Relaxed structures: Fm-3m PtIn2(111) on Fm-3m Cu(111)

1 cell of PtIn2(111) on 3 of Cu(111), with [1-10] along [1-21]; the film is strained by −3.2% and −3.2% in the plane and +4.3% along its normal. The learned potential PET-MAD placed the film on the substrate, for up to three pairs of terminations. DFT then relaxed up to 6 Å on each side of the interface, with the rest of the substrate held and the rest of the film rigid, and the same atoms of each slab alone.

The interface (18 Cu, 8 In and 4 Pt atoms), relaxed in r2SCAN+rVV10:
30
Lattice="0 4.3716 0 -3.7859 -2.1858 0 0 0 40.32" pbc="T T F"
Cu -3.785 0.724 7.372
Cu -1.261 0.724 7.372
Cu -2.523 2.909 7.372
Cu -2.524 1.452 9.399
Cu 0 1.452 9.399
Cu -1.262 3.638 9.399
Cu -2.519 0.002 11.432
Cu -3.781 2.188 11.432
Cu -1.257 2.188 11.432
Cu -3.777 0.729 13.491
Cu -1.252 0.729 13.48
Cu -2.517 2.912 13.471
Cu -3.774 -0.735 15.525
Cu -1.265 -0.728 15.523
Cu -2.514 1.462 15.525
Cu -2.551 -0.01 17.573
Cu -3.758 2.155 17.562
Cu -1.239 2.215 17.559
In -1.24 0.741 19.701
Pt -3.757 0.754 20.572
In -2.486 -1.422 21.598
In -3.764 0.723 23.348
Pt -2.492 2.924 24.384
In -1.226 0.746 25.384
In -2.487 2.932 27.179
Pt -1.225 0.747 28.206
In -3.747 0.748 29.226
In -1.221 0.743 30.997
Pt -3.744 0.744 32.053
In -2.481 2.931 33.003

The strained slab of Fm-3m PtIn2(111) alone (8 In and 4 Pt atoms), relaxed in r2SCAN+rVV10:
12
Lattice="0 4.3716 0 -3.7859 -2.1858 0 0 0 26.88" pbc="T T F"
In -1.23 0.707 6.699
Pt -3.75 0.715 7.738
In -2.482 2.912 8.756
In -3.763 0.692 10.518
Pt -2.487 2.902 11.557
In -1.216 0.732 12.544
In -2.477 2.917 14.339
Pt -1.215 0.732 15.366
In -3.737 0.733 16.386
In -1.211 0.729 18.157
Pt -3.734 0.729 19.213
In -2.471 2.916 20.163
